Relaxed structures from a DFT study of a C dangling bond (backed by three Si) near the interface of SiO2 on 4H-SiC(11-20)

They can include metastable forms and reference structures, such as a clean host or a free molecule. Learned potentials proposed many of the starting structures, and made any amorphous part.

A periodic cell (C160H7O114Si212, net moment 1 μB), relaxed in HSE06:
493
Lattice="10.6618 10.0772 0 -10.6618 10.0772 0 0.455 0.5969 26.1351" pbc="T T T"
C -2.56 12.191 0.543
C 8.1 12.188 0.543
C -4.246 9.518 0.624
C 6.414 9.517 0.623
Si -7.86 10.227 0.631
Si 2.8 10.222 0.633
C 2.827 12.147 0.595
C -7.836 12.152 0.596
Si 4.574 5.191 0.742
C -6.113 7.074 0.668
C 4.551 7.076 0.672
C -0.612 7.222 0.747
Si -4.321 7.619 0.675
Si 6.343 7.619 0.678
Si -2.544 10.286 0.732
Si 8.116 10.284 0.731
Si 4.571 15.263 0.737
Si 1.026 2.611 0.779
C -4.327 4.594 0.837
Si -0.74 5.362 0.779
C -9.583 9.51 0.76
C 1.079 9.505 0.759
Si 1.024 12.708 0.778
Si -4.334 12.803 0.782
Si 6.329 12.801 0.787
C 0.935 14.604 0.793
C -4.325 14.672 0.839
Si -0.739 15.426 0.805
C -0.611 17.295 0.753
C 0.877 4.472 0.904
Si 1.177 7.658 0.898
Si 1.175 17.744 0.903
Si -1.64 2.726 2.147
Si -1.641 12.802 2.149
Si 0.125 0.16 2.236
C -3.39 7.106 2.231
C 7.272 7.104 2.233
Si -1.614 7.768 2.242
C -6.988 9.613 2.203
C 3.674 9.613 2.204
C -1.646 9.655 2.241
C 9.013 9.653 2.241
Si -5.213 10.222 2.17
Si 0.128 10.242 2.231
Si 5.448 10.222 2.17
Si -6.965 12.741 2.195
Si 3.697 12.739 2.194
Si -1.615 17.844 2.245
C 0.116 2.041 2.276
C 3.69 4.547 2.256
C -1.632 4.618 2.275
Si -3.411 5.223 2.321
Si 1.925 5.161 2.302
Si -6.943 7.709 2.257
Si 3.72 7.711 2.259
C -5.201 12.11 2.267
C 0.12 12.127 2.269
C 5.46 12.11 2.27
C 3.684 14.624 2.253
C -1.633 14.693 2.284
Si 1.912 15.234 2.3
Si -3.41 15.298 2.325
C 1.986 7.028 2.383
C 1.985 17.105 2.383
C -4.305 9.613 3.731
C 6.357 9.613 3.731
C -7.869 12.133 3.746
C 2.793 12.133 3.746
C -2.529 12.162 3.728
C 8.133 12.163 3.727
Si 1.013 2.676 3.801
C -4.311 4.569 3.822
C 1.02 4.558 3.833
Si -0.747 5.211 3.811
Si 4.581 5.197 3.793
C -6.048 7.096 3.78
C -0.744 7.112 3.788
C 4.615 7.097 3.782
Si -4.281 7.729 3.772
Si 1.038 7.716 3.831
Si 6.381 7.729 3.773
C -9.633 9.603 3.772
C 1.029 9.605 3.77
Si -7.861 10.241 3.754
Si 2.801 10.241 3.754
Si -2.534 10.269 3.767
Si 8.127 10.27 3.767
Si -4.311 12.756 3.789
Si 1.012 12.753 3.8
Si 6.351 12.756 3.79
C -4.311 14.646 3.825
C 1.018 14.634 3.827
Si -0.749 15.287 3.817
Si 4.579 15.273 3.789
C -0.744 17.188 3.791
Si 1.038 17.792 3.832
Si 0.134 0.165 5.313
C 0.128 2.055 5.331
Si -1.644 2.691 5.295
C -1.641 4.578 5.334
C 3.69 4.571 5.325
Si -3.416 5.206 5.341
Si 1.917 5.201 5.348
C -3.405 7.102 5.314
C 7.257 7.102 5.315
Si -6.96 7.721 5.312
Si -1.635 7.731 5.32
Si 3.702 7.722 5.313
C -6.972 9.61 5.295
C -1.647 9.622 5.304
C 3.69 9.611 5.296
C 9.014 9.623 5.304
Si -5.197 10.242 5.288
Si 0.134 10.242 5.312
Si 5.464 10.242 5.288
C -5.199 12.134 5.319
C 0.128 12.132 5.33
C 5.463 12.134 5.32
Si -6.977 12.758 5.296
Si -1.645 12.767 5.296
Si 3.685 12.758 5.296
C 3.689 14.647 5.322
C -1.642 14.654 5.338
Si -3.417 15.283 5.343
Si 1.916 15.277 5.344
Si -1.636 17.809 5.321
C 1.926 7.096 5.353
C 1.926 17.172 5.354
C -6.073 7.098 6.843
C 4.589 7.098 6.844
Si -4.3 7.725 6.845
Si 6.362 7.726 6.846
C -4.309 9.614 6.832
C 6.353 9.614 6.832
Si -7.863 10.243 6.837
Si -2.534 10.248 6.842
Si 2.799 10.243 6.838
Si 8.128 10.248 6.842
C -7.866 12.137 6.835
C -2.536 12.141 6.838
C 2.795 12.137 6.834
C 8.126 12.142 6.838
Si 1.018 2.684 6.865
C -4.307 4.574 6.869
C 1.024 4.572 6.876
Si -0.749 5.208 6.863
Si 4.582 5.204 6.858
C -0.744 7.104 6.854
Si 1.031 7.726 6.872
C -9.64 9.614 6.851
C 1.022 9.614 6.851
Si -4.312 12.762 6.856
Si 1.018 12.761 6.864
Si 6.35 12.762 6.857
C 1.025 14.649 6.874
C -4.307 14.651 6.87
Si -0.749 15.285 6.865
Si 4.581 15.281 6.856
C -0.744 17.181 6.855
Si 1.032 17.802 6.872
C 0.126 2.064 8.405
Si -1.648 2.689 8.384
C -1.639 4.577 8.391
C 3.692 4.572 8.391
Si -3.414 5.207 8.396
Si 1.918 5.206 8.406
C -3.408 7.102 8.379
C 1.923 7.102 8.4
C 7.254 7.102 8.38
Si -6.964 7.723 8.375
Si -1.635 7.728 8.386
Si 3.698 7.723 8.376
C -6.976 9.612 8.375
C -1.646 9.617 8.379
C 3.686 9.612 8.375
C 9.015 9.617 8.379
Si -5.201 10.244 8.375
Si 0.129 10.248 8.389
Si 5.461 10.245 8.375
C -5.203 12.139 8.392
C 0.126 12.141 8.405
C 5.459 12.139 8.393
Si -6.98 12.761 8.374
Si -1.648 12.766 8.384
Si 3.682 12.761 8.374
C 3.692 14.65 8.39
C -1.639 14.654 8.392
Si -3.413 15.285 8.397
Si 1.918 15.282 8.405
C 1.923 17.178 8.4
Si -1.635 17.806 8.387
Si 0.129 20.325 8.389
Si 1.014 2.689 9.949
C -4.3 4.575 9.932
C 1.03 4.576 9.942
Si -0.744 5.208 9.92
Si 4.586 5.203 9.925
C -6.067 7.097 9.897
C -0.736 7.104 9.917
C 4.595 7.097 9.897
Si -4.294 7.727 9.911
Si 1.034 7.729 9.93
Si 6.368 7.727 9.912
C -9.648 9.621 9.928
C -4.315 9.617 9.913
C 1.014 9.621 9.928
C 6.347 9.617 9.914
Si -7.87 10.242 9.913
Si -2.539 10.247 9.914
Si 2.792 10.242 9.913
Si 8.123 10.247 9.914
C -7.875 12.134 9.9
C -2.542 12.142 9.92
C 2.787 12.134 9.9
C 8.119 12.142 9.921
Si -4.318 12.764 9.934
Si 1.014 12.766 9.949
Si 6.344 12.764 9.935
C -4.301 14.652 9.932
C 1.031 14.653 9.941
Si -0.743 15.286 9.92
Si 4.586 15.28 9.924
C -0.736 17.181 9.918
Si 1.034 17.806 9.93
C -3.379 7.105 11.437
C 7.283 7.105 11.437
Si -6.955 7.713 11.424
Si 3.706 7.713 11.424
C -6.983 9.603 11.449
C -1.654 9.622 11.447
C 3.679 9.603 11.45
C 9.008 9.623 11.447
Si -5.219 10.252 11.448
Si 5.442 10.252 11.448
Si -6.994 12.757 11.429
Si 3.668 12.757 11.43
C 0.11 2.081 11.508
Si -1.659 2.691 11.458
C -1.627 4.579 11.451
C 3.697 4.562 11.457
Si -3.403 5.208 11.461
Si 1.931 5.21 11.474
C 1.932 7.104 11.456
Si -1.609 7.736 11.453
Si 0.121 10.259 11.468
C -5.218 12.144 11.475
C 5.444 12.144 11.476
C 0.111 12.158 11.508
Si -1.659 12.769 11.457
C 3.697 14.639 11.457
C -1.627 14.656 11.45
Si -3.403 15.285 11.461
Si 1.931 15.287 11.474
C 1.932 17.181 11.456
Si -1.609 17.813 11.453
Si 0.121 20.336 11.468
C -6.009 7.036 12.892
C 4.653 7.037 12.892
Si -4.276 7.741 12.946
Si 6.386 7.741 12.946
C -7.928 12.113 12.906
C 2.733 12.113 12.906
C -4.282 4.571 13.013
C 1.082 4.623 13.044
Si -0.71 5.232 12.962
Si 4.599 5.16 12.999
C -0.705 7.115 12.994
Si 1.076 7.746 13.005
C -4.357 9.631 12.978
C 0.999 9.622 13.001
C 6.305 9.632 12.979
Si -7.896 10.233 12.982
Si -2.578 10.229 12.977
Si 2.766 10.233 12.982
Si 8.084 10.229 12.978
C -2.578 12.126 12.987
C 8.084 12.126 12.99
Si -4.332 12.765 13.029
Si 6.33 12.765 13.03
C -4.282 14.649 13.012
C 1.082 14.7 13.044
Si 4.599 15.237 12.999
Si -0.71 15.31 12.962
C -0.705 17.192 12.994
Si 1.076 17.823 13.005
C 1 19.699 13.001
Si 1.016 2.725 13.057
Si 1.016 12.802 13.058
Si -1.684 2.734 14.436
Si -6.801 7.686 14.388
Si 3.862 7.687 14.388
Si -7.092 12.675 14.426
Si 3.569 12.675 14.426
Si -1.686 12.812 14.432
C -1.625 4.614 14.469
Si -3.376 5.305 14.488
C -3.399 7.165 14.493
C 2.079 7.211 14.525
C 7.263 7.165 14.493
Si -1.64 7.705 14.515
C -6.947 9.528 14.477
C 3.715 9.528 14.477
C -1.674 9.56 14.456
C 8.988 9.56 14.457
Si 0.034 10.221 14.501
Si 10.697 10.221 14.5
C -1.625 14.692 14.467
Si -3.376 15.382 14.488
C 2.079 17.288 14.525
Si -1.639 17.781 14.516
C 0.061 2.042 14.585
C 3.725 4.5 14.58
Si 1.995 5.331 14.589
Si -5.217 10.225 14.566
Si 5.445 10.226 14.567
C -5.305 12.122 14.556
C 0.058 12.119 14.587
C 5.356 12.123 14.557
C 3.725 14.578 14.581
Si 1.994 15.408 14.589
H -2.168 9.936 15.359
H 8.495 9.936 15.36
H -7.784 12.164 15.625
H 2.876 12.165 15.625
O -5.901 7.274 15.723
O 4.761 7.274 15.724
O -4.231 5.013 15.848
O 0.962 5.067 15.814
O -0.961 6.928 15.838
O -7.604 9.484 15.784
O -4.462 9.473 15.818
O 0.561 9.468 15.849
O 3.058 9.485 15.784
O 6.201 9.473 15.819
O -4.231 15.09 15.847
O 0.961 15.141 15.815
O -0.96 17.004 15.838
O 0.561 19.546 15.849
Si -0.643 5.321 15.9
O -5.186 12.772 15.85
O 5.476 12.773 15.852
Si -0.644 15.397 15.899
O 0.34 2.442 15.971
Si -4.367 7.829 15.962
Si 6.295 7.829 15.963
Si 1.786 8.415 15.95
O -2.21 12.425 15.953
O 8.463 12.423 15.961
O 0.33 12.516 15.975
Si -5.671 14.358 15.978
Si 4.99 14.359 15.979
Si 1.785 18.492 15.951
Si -0.966 2.819 16.931
Si -0.981 12.895 16.93
O -1.054 4.437 17.204
O -1.06 14.513 17.203
O 1.664 7.631 17.345
O 1.663 17.707 17.345
O 4.363 4.598 17.417
O -3.73 7.505 17.422
O 6.934 7.505 17.422
O 4.362 14.678 17.418
O -0.951 2.096 18.339
O -0.99 12.169 18.335
Si 1.713 7.809 18.945
Si -3.513 8.129 18.914
Si 7.152 8.126 18.915
Si 1.71 17.886 18.945
O -2.076 8.886 18.981
O 8.589 8.882 18.984
Si -6.12 14.362 18.982
Si 4.539 14.366 18.983
O -7.382 8.059 19.237
O 3.281 8.066 19.236
O -4.825 9.049 19.151
O 5.84 9.048 19.152
O 0.601 8.919 19.345
O -6.692 12.909 19.297
O 3.985 12.906 19.295
O 0.604 19.002 19.343
O -4.56 14.395 19.369
O 6.098 14.414 19.375
O -6.944 10.452 19.618
O 3.726 10.454 19.632
O 1.387 6.485 19.826
O 1.379 16.564 19.827
Si -1.335 2.138 19.903
O 3.737 5.348 19.864
Si -6.271 9.036 19.864
Si 4.396 9.036 19.868
Si -1.351 12.21 19.905
O 3.721 15.417 19.866
Si -0.847 9.223 20.002
Si -0.845 19.302 20.003
O -3.473 7.083 20.136
O 7.191 7.079 20.136
O 7.777 12.569 20.122
O -2.899 12.548 20.154
O 1.707 1.989 20.282
Si -7.364 11.831 20.258
Si 3.303 11.837 20.26
O 1.712 12.076 20.269
O -0.982 10.757 20.448
O 9.672 10.758 20.449
Si 6.875 13.787 20.647
O -0.486 3.215 20.749
O -0.492 13.295 20.729
Si -3.796 13.781 20.657
Si 2.464 5.723 20.777
Si 2.451 15.798 20.78
Si 0.999 2.999 21.324
O -2.933 4.883 21.335
Si 0.988 13.073 21.313
O -2.933 14.954 21.332
O 1.759 4.416 21.388
O -0.949 8.438 21.399
O -6.084 8.668 21.425
O 4.585 8.664 21.426
O 1.742 14.495 21.395
O -0.937 18.515 21.401
Si -3.497 6.368 21.584
Si -3.491 16.441 21.584
O -6.932 11.863 21.808
O 3.727 11.88 21.814
O -4.852 13.33 21.768
O 5.833 13.306 21.759
O 3.018 6.624 22.006
O 3.01 16.702 22.006
O -5.015 6.381 22.154
O 5.656 6.381 22.162
Si -6.266 7.381 22.385
Si 4.403 7.379 22.389
O -2.565 7.026 22.726
Si -5.67 12.309 22.69
Si 5.01 12.291 22.682
O -2.551 17.095 22.722
O 1.036 2.352 22.815
Si -1.686 8.373 22.827
O 1.009 12.404 22.795
Si -1.674 18.443 22.828
O -4.767 11.037 23.037
O 5.898 11.004 23.017
O -2.684 9.593 23.154
O 7.988 9.583 23.157
O -6.273 7.885 23.915
O 4.393 7.884 23.918
O -0.541 8.29 23.975
Si 7.189 10.739 23.95
Si -3.469 10.755 23.954
O -2.57 12.105 23.963
O 8.073 12.099 23.963
O -6.177 13.019 24.036
O 4.543 12.994 24.046
O -0.534 18.36 23.979
O -0.637 3.77 24.078
O -0.616 13.855 24.08
Si 0.85 3.164 24.196
Si 0.862 13.218 24.181
O 2.185 4.083 24.421
O 2.229 14.098 24.365
O -3.078 4.553 24.467
O -3.064 14.635 24.467
Si -2.026 3.298 24.778
Si -2.009 13.383 24.779
Si 3.615 3.699 25.15
Si 3.644 13.741 25.14
Si -6.705 8.342 25.39
Si 3.954 8.333 25.393
Si -0.358 8.98 25.417
O -4.177 10.479 25.412
O 6.48 10.467 25.409
Si -0.361 19.051 25.422
Si -2.898 5.786 25.53
O -3.218 7.405 25.485
O 7.449 7.406 25.488
O 0.97 9.947 25.55
O -6.791 9.978 25.497
O 3.867 9.971 25.499
O -1.511 10.11 25.549
O 9.148 10.106 25.548
Si -2.892 15.865 25.535
O 0.76 2.444 25.648
O 4.323 5.103 25.562
O 0.768 12.526 25.646
O 4.319 15.165 25.556
O 0.965 20.024 25.555
O -1.288 5.647 25.692
O 2.471 7.721 25.723
H -4.652 12.97 25.749
O -1.284 15.719 25.709
O 2.471 17.815 25.721
H 6.012 12.962 25.756
H 1.914 15.601 26.058

A periodic cell (C160H7O114Si212, charge -1), relaxed in HSE06:
493
Lattice="10.6618 10.0772 0 -10.6618 10.0772 0 0.455 0.5969 26.1351" pbc="T T T"
C -2.556 12.189 0.545
C 8.104 12.192 0.546
C -4.247 9.518 0.624
C 6.417 9.52 0.624
Si 2.797 10.223 0.633
Si -7.87 10.251 0.63
C -7.841 12.165 0.6
C 2.826 12.152 0.598
Si 4.561 5.188 0.735
C -6.111 7.077 0.669
C 4.551 7.079 0.667
C -0.611 7.21 0.747
Si -4.315 7.618 0.68
Si 6.34 7.619 0.678
Si -2.543 10.281 0.731
Si 8.118 10.29 0.734
Si 4.575 15.266 0.739
Si 1.017 2.712 0.796
C 0.94 4.518 0.826
C -4.327 4.596 0.844
Si -0.664 5.314 0.788
C -9.584 9.515 0.763
C 1.08 9.5 0.756
Si 1.025 12.71 0.784
Si -4.333 12.803 0.787
Si 6.334 12.804 0.788
C 0.935 14.607 0.796
C -4.325 14.673 0.843
Si -0.739 15.429 0.807
C -0.611 17.297 0.754
Si 1.18 7.639 0.885
Si 1.175 17.752 0.905
Si -1.64 12.801 2.149
Si 0.125 0.175 2.234
Si -1.631 2.737 2.152
Si 1.885 5.135 2.237
C -3.391 7.105 2.236
C 7.272 7.104 2.234
Si -1.607 7.755 2.234
C -6.991 9.617 2.202
C -1.645 9.65 2.24
C 3.673 9.613 2.205
C 9.013 9.652 2.242
Si -5.217 10.226 2.168
Si 0.13 10.235 2.229
Si 5.446 10.222 2.169
Si -6.97 12.75 2.187
Si 3.699 12.742 2.195
Si -1.616 17.848 2.245
C 0.115 2.037 2.278
C 3.687 4.55 2.254
C -1.645 4.621 2.283
Si -3.405 5.22 2.328
Si -6.943 7.716 2.257
Si 3.711 7.703 2.255
C -5.201 12.111 2.271
C 0.12 12.125 2.272
C 5.461 12.111 2.271
C 3.684 14.626 2.254
C -1.633 14.694 2.286
Si 1.913 15.237 2.301
Si -3.413 15.298 2.326
C 1.986 7.022 2.377
C 1.985 17.107 2.384
C -4.305 9.614 3.731
C 6.356 9.613 3.732
C -7.869 12.135 3.747
C 2.793 12.133 3.747
C -2.528 12.161 3.729
C 8.131 12.162 3.731
Si 1.009 2.688 3.793
C -4.319 4.57 3.829
C 1.028 4.564 3.84
Si -0.74 5.202 3.803
Si 4.571 5.194 3.783
C -6.049 7.098 3.782
C -0.742 7.109 3.789
C 4.613 7.096 3.781
Si -4.28 7.729 3.77
Si 1.041 7.707 3.819
Si 6.377 7.729 3.771
C -9.633 9.603 3.773
C 1.029 9.603 3.771
Si -7.863 10.247 3.751
Si 2.799 10.239 3.752
Si -2.534 10.266 3.762
Si 8.127 10.272 3.765
Si -4.312 12.756 3.788
Si 1.013 12.752 3.8
Si 6.352 12.758 3.791
C -4.313 14.646 3.827
C 1.017 14.634 3.829
Si -0.75 15.288 3.816
Si 4.578 15.275 3.791
C -0.744 17.188 3.792
Si 1.037 17.796 3.831
Si 0.134 0.169 5.308
C 0.128 2.056 5.333
Si -1.643 2.692 5.293
C -1.641 4.578 5.338
C 3.69 4.571 5.326
Si -3.415 5.204 5.339
Si 1.914 5.198 5.34
C -3.405 7.102 5.315
C 7.256 7.102 5.316
Si -6.961 7.723 5.31
Si -1.633 7.728 5.313
Si 3.7 7.719 5.308
C -6.973 9.611 5.296
C -1.647 9.621 5.303
C 3.689 9.61 5.296
C 9.014 9.622 5.305
Si -5.198 10.243 5.285
Si 0.134 10.239 5.308
Si 5.463 10.242 5.285
C -5.199 12.134 5.321
C 0.128 12.131 5.331
C 5.461 12.134 5.322
Si -6.979 12.76 5.291
Si -1.645 12.767 5.294
Si 3.685 12.758 5.294
C 3.686 14.648 5.325
C -1.643 14.654 5.339
Si -3.419 15.283 5.34
Si 1.914 15.277 5.344
Si -1.637 17.81 5.319
C 1.926 7.096 5.353
C 1.925 17.172 5.355
C -6.073 7.098 6.844
C 4.588 7.099 6.844
Si -4.299 7.725 6.842
Si 6.361 7.726 6.843
C -4.309 9.614 6.832
C 6.352 9.614 6.833
Si -7.863 10.244 6.834
Si -2.534 10.247 6.838
Si 2.798 10.242 6.834
Si 8.128 10.249 6.839
C -7.867 12.137 6.836
C -2.536 12.141 6.839
C 2.794 12.136 6.836
C 8.125 12.142 6.84
Si 1.018 2.687 6.861
C -4.308 4.574 6.871
C 1.026 4.574 6.882
Si -0.748 5.206 6.86
Si 4.58 5.203 6.853
C -0.744 7.104 6.855
Si 1.032 7.723 6.866
C -9.64 9.614 6.852
C 1.021 9.614 6.852
Si -4.313 12.762 6.854
Si 1.017 12.76 6.863
Si 6.35 12.762 6.855
C 1.023 14.649 6.876
C -4.307 14.651 6.872
Si -0.75 15.285 6.863
Si 4.581 15.281 6.854
C -0.745 17.181 6.856
Si 1.031 17.803 6.869
C 0.126 2.064 8.407
Si -1.648 2.689 8.382
C -1.639 4.577 8.393
C 3.692 4.573 8.393
Si -3.413 5.207 8.394
Si 1.917 5.205 8.404
C -3.408 7.102 8.38
C 1.923 7.102 8.4
C 7.253 7.102 8.38
Si -6.964 7.723 8.372
Si -1.634 7.727 8.382
Si 3.697 7.723 8.372
C -6.976 9.612 8.375
C -1.647 9.617 8.379
C 3.686 9.612 8.376
C 9.015 9.617 8.379
Si -5.201 10.244 8.372
Si 0.129 10.247 8.386
Si 5.461 10.244 8.372
C -5.203 12.138 8.393
C 0.126 12.141 8.406
C 5.458 12.139 8.394
Si -6.981 12.761 8.371
Si -1.649 12.765 8.381
Si 3.681 12.761 8.372
C 3.691 14.649 8.391
C -1.64 14.654 8.393
Si -3.414 15.284 8.395
Si 1.917 15.283 8.402
C 1.923 17.178 8.4
Si -1.635 17.806 8.384
Si 0.129 20.326 8.386
Si 1.013 2.689 9.946
C -4.301 4.575 9.933
C 1.03 4.576 9.945
Si -0.744 5.208 9.918
Si 4.586 5.203 9.922
C -6.068 7.096 9.897
C -0.736 7.103 9.918
C 4.594 7.097 9.898
Si -4.294 7.727 9.909
Si 1.034 7.729 9.927
Si 6.368 7.727 9.909
C -9.648 9.621 9.928
C -4.315 9.617 9.913
C 1.013 9.621 9.929
C 6.347 9.617 9.914
Si -7.871 10.242 9.911
Si -2.539 10.246 9.911
Si 2.791 10.241 9.911
Si 8.123 10.247 9.911
C -7.875 12.134 9.901
C -2.543 12.141 9.921
C 2.786 12.134 9.901
C 8.119 12.142 9.922
Si -4.318 12.764 9.932
Si 1.013 12.765 9.947
Si 6.344 12.764 9.933
C -4.301 14.652 9.933
C 1.03 14.653 9.942
Si -0.744 15.285 9.918
Si 4.586 15.28 9.922
C -0.736 17.181 9.918
Si 1.034 17.806 9.928
C -3.379 7.104 11.438
C 7.283 7.105 11.437
Si -6.955 7.713 11.422
Si 3.706 7.713 11.422
C -6.983 9.603 11.449
C -1.655 9.622 11.447
C 3.678 9.603 11.45
C 9.007 9.623 11.447
Si -5.22 10.252 11.446
Si 5.442 10.252 11.446
Si -6.995 12.757 11.428
Si 3.667 12.757 11.428
C 0.11 2.08 11.508
Si -1.66 2.691 11.456
C -1.627 4.579 11.451
C 3.697 4.562 11.459
Si -3.404 5.208 11.459
Si 1.931 5.21 11.473
C 1.932 7.104 11.457
Si -1.609 7.735 11.451
Si 0.12 10.258 11.466
C -5.218 12.143 11.475
C 5.443 12.144 11.476
C 0.11 12.158 11.509
Si -1.66 12.768 11.455
C 3.697 14.639 11.457
C -1.627 14.656 11.45
Si -3.404 15.285 11.459
Si 1.931 15.287 11.472
C 1.932 17.181 11.456
Si -1.609 17.813 11.451
Si 0.12 20.336 11.466
C -6.009 7.036 12.892
C 4.652 7.036 12.893
Si -4.277 7.741 12.945
Si 6.385 7.741 12.944
C -7.929 12.113 12.906
C 2.732 12.112 12.906
C -4.283 4.571 13.013
C 1.082 4.623 13.045
Si -0.711 5.232 12.961
Si 4.599 5.159 12.998
C -0.705 7.115 12.994
Si 1.076 7.745 13.004
C -4.357 9.631 12.978
C 0.999 9.622 13.001
C 6.304 9.631 12.978
Si -7.896 10.233 12.98
Si -2.578 10.228 12.976
Si 2.765 10.233 12.98
Si 8.083 10.228 12.976
C -2.579 12.125 12.986
C 8.083 12.125 12.988
Si -4.333 12.765 13.028
Si 6.329 12.765 13.028
C -4.283 14.648 13.012
C 1.082 14.7 13.044
Si 4.599 15.236 12.997
Si -0.711 15.31 12.96
C -0.705 17.192 12.993
Si 1.076 17.823 13.004
C 0.999 19.698 13.001
Si 1.016 2.725 13.055
Si 1.015 12.802 13.057
Si -1.685 2.734 14.432
Si -6.801 7.686 14.387
Si 3.861 7.686 14.388
Si -7.093 12.675 14.425
Si 3.568 12.675 14.425
Si -1.686 12.812 14.431
C -1.626 4.614 14.468
Si -3.377 5.305 14.487
C -3.4 7.165 14.493
C 2.079 7.211 14.525
C 7.263 7.164 14.492
Si -1.64 7.704 14.514
C -6.948 9.528 14.476
C 3.714 9.527 14.477
C -1.675 9.56 14.456
C 8.988 9.559 14.456
Si 0.034 10.22 14.499
Si 10.696 10.221 14.498
C -1.626 14.691 14.466
Si -3.377 15.381 14.487
C 2.078 17.288 14.525
Si -1.639 17.781 14.513
C 0.059 2.042 14.584
C 3.725 4.5 14.583
Si 1.994 5.33 14.589
Si -5.218 10.225 14.564
Si 5.444 10.225 14.565
C -5.306 12.122 14.555
C 0.058 12.119 14.588
C 5.355 12.122 14.556
C 3.725 14.577 14.58
Si 1.994 15.408 14.587
H -2.168 9.936 15.359
H 8.495 9.935 15.359
H -7.783 12.164 15.625
H 2.877 12.165 15.625
O -5.902 7.275 15.723
O 4.761 7.275 15.724
O -4.232 5.013 15.847
O 0.961 5.066 15.815
O -0.962 6.926 15.838
O -7.605 9.485 15.783
O -4.462 9.473 15.818
O 0.561 9.468 15.848
O 3.057 9.485 15.784
O 6.201 9.473 15.818
O -4.231 15.089 15.847
O 0.961 15.141 15.813
O -0.96 17.003 15.836
O 0.561 19.546 15.848
Si -0.645 5.32 15.899
O -5.185 12.77 15.851
O 5.476 12.772 15.851
Si -0.644 15.397 15.897
O 0.336 2.441 15.971
Si -4.367 7.829 15.963
Si 6.296 7.829 15.961
Si 1.785 8.414 15.951
O -2.21 12.426 15.952
O 8.458 12.423 15.956
O 0.329 12.516 15.976
Si -5.671 14.357 15.981
Si 4.99 14.358 15.978
Si 1.785 18.492 15.95
Si -0.972 2.817 16.929
Si -0.982 12.896 16.93
O -1.057 4.435 17.202
O -1.06 14.514 17.201
O 1.66 7.629 17.344
O 1.664 17.709 17.346
O 4.368 4.594 17.422
O -3.73 7.507 17.423
O 6.94 7.505 17.418
O 4.361 14.675 17.416
O -0.966 2.089 18.332
O -0.996 12.171 18.335
Si 1.713 7.813 18.946
Si -3.512 8.128 18.918
Si 7.156 8.124 18.913
Si 1.715 17.895 18.947
O -2.074 8.882 18.983
O 8.593 8.881 18.982
Si -6.122 14.367 18.992
Si 4.542 14.373 18.984
O 5.845 9.046 19.144
O -7.38 8.082 19.231
O 3.281 8.081 19.224
O -4.821 9.053 19.152
O 0.601 8.925 19.34
O -6.702 12.92 19.311
O 3.969 12.923 19.307
O 0.604 19.007 19.34
O -4.563 14.395 19.381
O 6.102 14.409 19.367
O -6.923 10.467 19.645
O 3.747 10.467 19.621
O 1.39 6.493 19.831
O 1.389 16.573 19.83
Si -1.34 2.14 19.901
O 3.735 5.361 19.863
Si -6.263 9.044 19.873
Si 4.4 9.041 19.862
Si -1.35 12.213 19.908
O 3.735 15.441 19.859
Si -0.845 9.224 20.004
Si -0.843 19.305 20.005
O -3.478 7.08 20.137
O 7.195 7.076 20.13
O 7.773 12.566 20.125
O -2.896 12.555 20.161
O 1.706 1.981 20.291
Si -7.363 11.842 20.283
Si 3.307 11.837 20.268
O 1.714 12.058 20.278
O -0.983 10.758 20.446
O 9.67 10.76 20.448
Si 6.873 13.788 20.648
O -0.485 3.223 20.727
O -0.482 13.297 20.724
Si -3.797 13.784 20.671
Si 2.462 5.724 20.784
Si 2.463 15.802 20.779
Si 0.99 2.994 21.33
O -2.934 4.883 21.332
Si 0.996 13.069 21.314
O -2.931 14.959 21.337
O 1.755 4.412 21.376
O -0.942 8.438 21.399
O -6.077 8.661 21.427
O 4.584 8.667 21.417
O 1.76 14.488 21.375
O -0.932 18.518 21.401
Si -3.493 6.368 21.589
Si -3.49 16.446 21.585
O -6.935 11.886 21.832
O 3.734 11.869 21.819
O -4.848 13.331 21.782
O 5.819 13.315 21.751
O 3.019 6.629 22.008
O 3.016 16.699 22.011
O -5.01 6.38 22.164
O 5.655 6.386 22.152
Si -6.261 7.38 22.396
Si 4.404 7.386 22.391
O -2.556 7.028 22.721
Si -5.663 12.312 22.717
Si 5.014 12.296 22.688
O -2.553 17.108 22.718
O 0.997 2.337 22.809
Si -1.676 8.375 22.831
O 1.014 12.411 22.797
Si -1.671 18.453 22.83
O -4.757 11.028 23.024
O 5.916 11.019 23.019
O -2.677 9.594 23.146
O 7.998 9.599 23.15
O -6.275 7.892 23.92
O 4.413 7.909 23.91
O -0.534 8.294 23.974
Si -3.466 10.751 23.954
Si 7.207 10.755 23.957
O -2.572 12.105 23.966
O 8.088 12.114 23.967
O 4.54 13.002 24.045
O -0.532 18.364 23.981
O -0.624 3.784 24.066
O -6.133 12.998 24.079
O -0.619 13.852 24.078
Si 0.866 3.172 24.195
Si 0.862 13.222 24.186
O 2.237 4.04 24.311
O 2.229 14.103 24.365
O -3.067 4.563 24.475
O -3.061 14.636 24.468
Si -2.004 3.316 24.785
Si -2.011 13.382 24.785
Si 3.643 13.745 25.145
Si 3.611 3.709 25.151
Si -6.705 8.353 25.398
Si 3.963 8.355 25.388
Si -0.359 8.968 25.428
O -4.179 10.469 25.408
O 6.49 10.473 25.408
Si -0.361 19.058 25.426
O 4.364 5.101 25.531
O -3.206 7.405 25.494
O 7.453 7.406 25.49
O -6.796 9.987 25.501
O 3.889 9.996 25.497
O -1.521 10.099 25.546
O 9.143 10.107 25.548
Si -2.893 15.863 25.542
Si -2.872 5.786 25.552
O 0.954 9.961 25.556
O 0.768 12.533 25.649
O 4.318 15.17 25.558
O 0.959 20.034 25.556
O 0.777 2.489 25.659
O -1.274 5.627 25.722
O 2.477 7.773 25.689
O -1.283 15.718 25.71
O 2.471 17.82 25.723
H -4.639 12.961 25.752
H 6.011 12.966 25.761
H 1.915 15.604 26.062
